Relaxed surfaces of Mn4Ir2GaOs (I4/mmm)

Miller indices refer to the conventional cell with roughly a = 5.4 Å, c = 7.5 Å. A slab's termination, or an adsorbate's site, needn't be the most stable one. Unless it was free, the lattice is the bulk crystal's, which may come from another functional.

A (101) slab (3 Ga, 6 Ir, 12 Mn and 3 Os atoms), relaxed in r2SCAN with the first 8 atoms held:
24
Lattice="5.334 0 0 2.5411 4.6898 0 0 0 25.3424" pbc="T T F"
Os 0.252 0.15 11.575
Mn 2.919 0.15 11.575
Mn 1.522 2.495 11.575
Ir 4.189 2.495 11.575
Ir 1.648 0.982 13.767
Mn 4.315 0.982 13.767
Mn 2.919 3.327 13.767
Ga 5.586 3.327 13.767
Mn 4.087 0.838 7.081
Mn 2.684 3.194 7.081
Ir 1.394 0.83 7.294
Os 5.344 3.183 7.333
Ga 2.811 1.674 9.373
Mn 5.457 1.652 9.395
Mn 4.052 4.011 9.395
Ir 6.726 4.006 9.386
Os 3.041 1.811 15.943
Ir 6.955 4.142 15.92
Mn 5.7 1.769 15.97
Mn 4.271 4.169 15.97
Mn 3.173 0.313 18.124
Mn 1.787 2.641 18.124
Ir 4.479 2.667 18.071
Ga 0.483 0.287 18.377

A (110) slab (3 Ga, 6 Ir, 12 Mn and 3 Os atoms, net moment 0.6 μB), relaxed in r2SCAN with the first 8 atoms held:
24
Lattice="5.334 0 0 -0.2519 5.328 0 0 0 24.0293" pbc="T T F"
Ga 0 0 11.05
Mn 2.667 0 11.05
Mn -0.126 2.664 11.05
Os 2.541 2.664 11.05
Mn 1.271 1.332 12.98
Ir 3.938 1.332 12.98
Ir 1.145 3.996 12.98
Mn 3.812 3.996 12.98
Mn 2.667 0 7.15
Mn -0.126 2.664 7.15
Ga 2.541 2.664 7.187
Os 0 0 7.402
Ir 3.936 1.333 9.109
Mn 1.3 1.363 9.147
Ir 1.146 3.995 9.109
Mn 3.782 3.965 9.147
Ga 2.541 2.664 14.85
Mn 2.667 0 14.896
Mn -0.126 2.664 14.896
Os 0 0 14.957
Ir 3.783 1.48 16.688
Ir 1.3 3.848 16.688
Mn 1.131 1.185 16.988
Mn 3.952 4.143 16.988

A (112) slab (4 Ga, 8 Ir, 16 Mn and 4 Os atoms, net moment 0.7 μB), relaxed in r2SCAN:
32
Lattice="5.334 0 0 0 7.7194 0 0 0 25.0361" pbc="T T F"
Mn 1.664 1.978 7.243
Ir 4.358 1.887 7.444
Ga 0.353 7.524 8.262
Mn 2.988 3.954 8.421
Mn 2.997 0.008 8.562
Os 0.31 3.796 8.656
Ir 1.623 5.809 9.754
Mn 4.324 5.805 9.828
Mn 4.369 1.926 9.907
Ir 1.693 1.971 9.926
Mn 0.39 0.012 11.146
Os 3.05 0.003 11.182
Mn 0.39 3.878 11.226
Ga 3.059 3.887 11.182
Ir 4.429 1.943 12.524
Mn 1.777 5.796 12.463
Ir 4.453 5.802 12.512
Mn 1.771 1.936 12.573
Mn 3.159 0.018 13.81
Ga 0.49 0.027 13.854
Os 0.499 3.863 13.854
Mn 3.159 3.872 13.89
Ir 1.856 5.83 15.11
Mn 4.514 5.786 15.129
Mn 4.559 1.945 15.208
Ir 1.926 1.949 15.282
Os 3.239 7.656 16.38
Mn 0.551 3.868 16.474
Mn 0.561 0.095 16.615
Ga 3.196 3.665 16.774
Ir 4.524 5.747 17.592
Mn 1.885 5.838 17.793

A (213) slab (6 Ga, 12 Ir, 24 Mn and 6 Os atoms), relaxed in r2SCAN with the first 16 atoms held:
48
Lattice="5.334 0 0 -2.5411 11.8816 0 0 0 23.8994" pbc="T T F"
Mn 0.378 1.792 10.652
Os 3.045 1.792 10.652
Ir -0.893 7.733 10.652
Mn 1.774 7.733 10.652
Mn 1.774 3.971 11.517
Ir 4.441 3.971 11.517
Ga 0.504 9.912 11.517
Mn 3.171 9.912 11.517
Mn 1.774 0.21 12.382
Ir 4.441 0.21 12.382
Os 0.504 6.151 12.382
Mn 3.171 6.151 12.382
Ga 0.504 2.389 13.248
Mn 3.171 2.389 13.248
Mn -0.767 8.33 13.248
Ir 1.9 8.33 13.248
Mn 3.003 4.931 7.143
Mn -0.913 10.829 7.217
Os 0.335 5.025 7.407
Ir 1.769 11.028 7.416
Ga 0.35 1.283 7.837
Mn -1.01 7.192 7.999
Mn 2.985 1.213 8.097
Ir 1.66 7.078 8.184
Ir 1.63 3.332 8.845
Mn 4.318 3.353 8.912
Mn 0.398 9.267 8.859
Os 3.028 9.302 8.906
Ga 3.062 5.524 9.805
Mn 0.377 5.556 9.821
Ir -0.857 11.47 9.813
Mn 1.826 11.519 9.831
Mn -0.766 4.57 14.078
Ir 1.908 4.582 14.102
Os -2.052 10.517 14.104
Mn 0.622 10.532 14.085
Ir 1.938 0.836 15.038
Mn 4.553 0.81 15.003
Mn 0.612 6.748 14.983
Ga 3.285 6.834 15.141
Os 3.29 3.025 15.716
Ir -0.635 8.951 15.757
Mn 1.975 8.975 15.834
Mn 0.615 2.914 15.947
Ir -0.703 5.11 16.506
Mn -2.008 11.143 16.644
Mn 1.956 5.093 16.74
Ga 0.601 11.057 16.699
